Relaxed crystal structures

LaPtSb (P63/mmc), relaxed in r2SCAN:
{"group": "P6_3/mmc", "cell": {"a": 4.59, "c": 16.796}, "sites": [["La", "2a", 0, 0, 0], ["La", "2b", 0, 0, 0.25], ["Pt", "4f", "1/3", "2/3", 0.132], ["Sb", "4f", "1/3", "2/3", 0.6204]]}
